Relaxed point defects in ScAl3N4 (I-42m)

Each is one defect in a periodic cell, named by the atoms that it adds and removes. Nearby atoms may have rearranged, and its site needn't be the most stable one. Unless it was free, the lattice is the bulk crystal's, which may come from another functional.

One Al vacancy (Al59N80Sc20, charge -3), relaxed in r2SCAN:
159
Lattice="9.0249 4.5124 -8.9249 4.5124 -9.0249 -8.9249 -4.5124 9.0249 -8.9249" pbc="T T T"
N 7.767 5.279 -23.325
Sc 6.838 6.751 -22.417
Sc 6.79 2.31 -22.343
Al 9.006 4.469 -22.301
N 5.598 1.067 -21.168
N 10.074 1.022 -21.124
N 8 3.406 -21.062
N 5.57 5.575 -21.146
Al 6.765 -0.002 -20.084
Al 11.285 -0.023 -20.058
Al 9.034 2.216 -20.056
Al 4.546 2.268 -20.112
Al 6.784 4.517 -20.107
Al 4.531 6.769 -20.1
N 10.172 -1.239 -19.104
N 3.358 1.232 -19.106
N 7.834 1.163 -18.998
N 5.74 3.306 -19.042
N 3.31 5.73 -19.038
N 7.817 5.728 -19.038
N 5.726 7.824 -19.037
Al 11.235 -2.245 -17.865
Al 2.295 2.239 -17.866
Al 6.77 2.241 -17.858
Sc 4.531 4.523 -17.869
Sc 9.015 4.495 -17.879
Al 6.782 6.782 -17.864
Sc 4.519 9.039 -17.866
Sc 4.454 0.024 -17.824
Sc 9.076 -0.029 -17.824
Sc 0.01 0.071 -17.75
N 1.481 1.002 -16.841
N 10.192 -3.341 -16.688
N 3.362 -1.299 -16.655
N 7.81 -1.21 -16.674
N 5.719 1.205 -16.674
N 10.167 1.295 -16.654
N 3.336 3.337 -16.688
N 7.785 3.331 -16.677
N 5.732 5.746 -16.686
N 1.218 5.756 -16.664
N 3.318 7.838 -16.686
N 5.719 10.226 -16.667
N 3.284 12.289 -16.664
Al 11.23 -4.566 -15.612
Al 4.548 -2.293 -15.613
Al 9.024 -2.261 -15.625
Al 2.302 -0.049 -15.63
Al 6.765 -0.003 -15.622
Al 11.225 0.044 -15.63
Al 4.504 2.256 -15.626
Al 8.98 2.29 -15.613
Al 6.751 4.532 -15.624
Al 2.297 4.562 -15.612
Al 4.543 6.807 -15.63
Al 2.254 9.023 -15.619
Al 4.511 11.284 -15.617
N 9.979 -5.626 -14.589
N 3.487 -3.483 -14.557
N 7.967 -3.469 -14.575
N 1.078 -1.087 -14.553
N 5.579 -1.067 -14.558
N 10.031 -1.036 -14.578
N 3.497 1.03 -14.579
N 7.95 1.063 -14.558
N 5.561 3.466 -14.576
N 3.548 5.621 -14.588
N 7.957 5.578 -14.562
N 1.045 7.978 -14.568
N 5.584 8.002 -14.566
N 3.461 10.069 -14.568
N 1.246 3.737 -14.403
Sc 2.177 2.268 -13.492
Al 4.522 -4.532 -13.378
Al 9.034 -4.509 -13.398
Sc 2.265 -2.281 -13.374
Sc 6.78 -2.268 -13.377
Al 4.511 -0.004 -13.39
Al 9.018 0 -13.39
Sc 6.749 2.264 -13.377
Al 4.495 4.505 -13.399
Al 9.006 4.527 -13.378
Al 0.009 4.552 -13.377
Sc 2.226 6.713 -13.418
Sc 6.749 6.772 -13.364
Al 0.008 9.028 -13.385
Al 4.497 9.018 -13.384
N 3.469 -5.569 -12.205
N 7.983 -5.542 -12.207
N 5.565 -3.476 -12.207
N 3.47 -1.06 -12.205
N 7.972 -1.045 -12.203
N 1.031 1.037 -12.213
N 5.556 1.042 -12.203
N 10.058 1.055 -12.205
N 3.446 3.445 -12.222
N -1.039 3.469 -12.213
N 7.963 3.471 -12.205
N 5.546 5.538 -12.207
N -1.057 8 -12.199
N 3.419 7.954 -12.244
N 1.016 5.615 -12.138
Al 2.243 -0.001 -11.18
Al 6.765 -0.001 -11.16
Al -0.002 2.254 -11.183
Al 4.485 2.253 -11.174
Al -2.251 4.508 -11.181
Al 2.232 4.504 -11.184
Al 4.471 6.753 -11.187
Al 4.509 -6.77 -11.133
Al 6.762 -4.523 -11.137
Al 4.511 -2.281 -11.144
Al 9.02 2.277 -11.144
Al 6.767 4.52 -11.137
Al -0.018 6.805 -11.131
Al -2.269 9.043 -11.134
N 5.726 -5.735 -10.103
N 3.318 -3.319 -10.098
N 1.225 -1.222 -10.11
N 5.722 -1.21 -10.115
N 3.291 1.197 -10.112
N 7.807 1.207 -10.116
N 1.201 3.293 -10.112
N 5.707 3.291 -10.114
N -1.233 5.729 -10.111
N 3.276 5.714 -10.119
N 7.805 5.731 -10.104
N -3.326 7.829 -10.096
N 1.183 7.857 -10.074
Sc 0.002 4.526 -8.954
Al 2.258 -2.273 -8.919
Al 6.766 -2.256 -8.928
Sc 4.499 -0.018 -8.941
Al 2.236 2.24 -8.939
Al 6.761 2.251 -8.928
Sc 4.486 4.498 -8.944
Al -2.266 6.78 -8.92
Al 2.247 6.778 -8.933
Sc 4.494 -4.588 -8.827
N 3.024 -5.519 -7.916
N 1.185 1.19 -7.755
N 5.701 1.182 -7.76
N -1.192 3.318 -7.755
N 3.284 3.275 -7.76
N 1.23 5.691 -7.752
N 3.297 -1.206 -7.743
Al 4.507 -2.261 -6.692
Al 2.231 -0.016 -6.694
Al 4.473 2.213 -6.705
Al -0.003 2.254 -6.696
Al -2.24 4.523 -6.695
Al 2.265 4.491 -6.699
N 3.426 -3.43 -5.631
N 1.016 -1.034 -5.632
N 3.431 1.018 -5.641
N 1.06 3.443 -5.638
Sc 2.241 -2.236 -4.449
Sc 2.267 2.249 -4.439
N 1.034 1.051 -3.28

One Sc vacancy (Al60N80Sc19, charge -3), relaxed in r2SCAN:
159
Lattice="9.0249 4.5124 -8.9249 4.5124 -9.0249 -8.9249 -4.5124 9.0249 -8.9249" pbc="T T T"
N 7.973 5.567 -23.476
Sc 6.796 2.272 -22.373
Sc 6.773 6.771 -22.327
N 5.592 1.074 -21.152
N 10.081 1.049 -21.13
N 7.982 3.462 -21.136
N 5.566 5.568 -21.128
Al 6.775 0.009 -20.087
Al 4.521 2.256 -20.085
Al 9.028 2.253 -20.089
Al 6.774 4.509 -20.09
Al 4.516 6.774 -20.076
N 10.211 -1.186 -19.025
N 3.32 1.223 -19.036
N 7.826 1.211 -19.027
N 5.735 3.305 -19.033
N 3.307 5.725 -19.03
N 7.823 5.718 -19.031
N 5.724 7.816 -19.022
Al 11.327 -2.299 -17.873
Sc 4.491 0.003 -17.851
Sc 4.516 4.51 -17.856
Sc 9.032 -0.001 -17.84
Al 2.22 2.215 -17.824
Al 6.773 2.254 -17.849
Al 2.261 6.768 -17.845
Al 6.773 6.769 -17.847
Sc 4.521 9.052 -17.844
N 10.233 -3.299 -16.668
N 3.314 -1.215 -16.668
N 7.816 -1.21 -16.666
N 5.726 1.206 -16.674
N 10.236 1.218 -16.663
N 3.333 3.331 -16.671
N 7.823 3.306 -16.665
N 1.201 5.724 -16.67
N 5.729 5.715 -16.67
N 3.322 7.811 -16.671
N 5.742 10.222 -16.66
N 1.281 1.28 -16.584
N 3.242 12.257 -16.584
Al 11.339 -4.527 -15.67
Al 2.207 0.013 -15.67
Al 0.014 2.207 -15.668
Al 4.507 11.329 -15.668
Al 4.511 -2.251 -15.627
Al 9.036 -2.263 -15.627
Al 6.768 -0.001 -15.619
Al 4.51 2.254 -15.62
Al 9.032 2.258 -15.606
Al 2.253 4.508 -15.622
Al 6.771 4.514 -15.607
Al 4.527 6.766 -15.609
Al 2.27 9.028 -15.623
N 10.051 -5.546 -14.565
N 3.482 -3.468 -14.574
N 7.976 -3.458 -14.566
N 1.061 -1.056 -14.551
N 5.571 -1.056 -14.566
N 10.065 -1.046 -14.574
N 3.497 1.034 -14.565
N 7.974 1.049 -14.568
N 1.032 3.499 -14.564
N 5.568 3.461 -14.565
N 3.465 5.562 -14.571
N 7.981 5.56 -14.561
N 1.059 7.974 -14.572
N 3.491 10.037 -14.564
N 5.591 7.949 -14.544
Al 4.52 -4.513 -13.384
Al 9.029 -4.51 -13.387
Sc 2.26 -2.261 -13.401
Sc 6.773 -2.257 -13.385
Al 0.004 -0.001 -13.403
Al 4.518 -0.003 -13.387
Al 9.027 -0.001 -13.384
Sc 2.238 2.239 -13.448
Sc 6.77 2.256 -13.369
Al -0.003 4.523 -13.385
Al 4.506 4.504 -13.386
Sc 2.261 6.768 -13.386
Al 0.017 9.032 -13.387
Al 4.526 9.012 -13.384
Sc 6.789 6.745 -13.323
N 3.484 -5.535 -12.206
N 7.984 -5.549 -12.198
N 5.572 -3.46 -12.205
N 3.468 -1.057 -12.203
N 7.975 -1.054 -12.206
N 1.052 1.048 -12.211
N 5.563 1.035 -12.197
N 10.064 1.02 -12.207
N 3.442 3.438 -12.227
N -1.046 3.46 -12.207
N 7.974 3.456 -12.22
N 5.53 5.538 -12.206
N 1.056 5.565 -12.201
N -1.007 7.997 -12.207
N 3.467 7.971 -12.2
Al 2.263 -4.521 -11.151
Al 4.517 -2.263 -11.151
Al 2.259 0.001 -11.165
Al 0.006 2.257 -11.164
Al 4.513 2.256 -11.16
Al -2.253 4.519 -11.152
Al 2.258 4.502 -11.162
Al 4.502 -6.823 -11.101
Al 6.767 -4.52 -11.144
Al 6.78 0.006 -11.144
Al 9.043 2.31 -11.1
Al 6.822 4.522 -11.103
Al 0.002 6.776 -11.149
Al 4.521 6.759 -11.149
Al -2.3 9.015 -11.103
N 7.75 5.786 -10.186
N -3.227 7.749 -10.187
N 5.731 -5.718 -10.103
N 3.311 -3.305 -10.096
N 1.21 -1.207 -10.106
N 5.727 -1.214 -10.105
N 3.299 1.206 -10.108
N 7.815 1.203 -10.103
N 1.208 3.299 -10.102
N 5.716 3.287 -10.111
N -1.177 5.696 -10.101
N 3.304 5.708 -10.101
N 1.218 7.828 -10.101
Sc 4.514 -4.541 -8.92
Al 2.262 -2.257 -8.922
Sc 0.005 -0.001 -8.923
Sc 4.518 0.001 -8.932
Al 2.262 2.256 -8.925
Al 6.815 2.296 -8.898
Sc 0.003 4.512 -8.915
Sc 4.545 4.509 -8.927
Al -2.292 6.809 -8.948
Al 2.261 6.768 -8.927
N 3.31 3.305 -7.751
N 3.293 -5.712 -7.735
N 3.306 -1.204 -7.744
N 1.211 1.206 -7.74
N 5.702 1.181 -7.747
N -1.202 3.294 -7.739
N 1.218 5.721 -7.742
Al 2.261 -4.509 -6.686
Al 4.508 -2.254 -6.684
Al 2.263 -0.002 -6.682
Al 0.002 2.254 -6.682
Al 4.525 2.258 -6.695
Al -2.252 4.508 -6.687
Al 2.267 4.512 -6.696
N 3.443 -3.438 -5.619
N 1.054 -1.048 -5.635
N 3.467 1.051 -5.641
N 1.061 3.463 -5.643
Sc 2.245 -2.234 -4.398
Al 0.004 0 -4.443
Sc 2.264 2.255 -4.445
N 1.061 1.056 -3.296
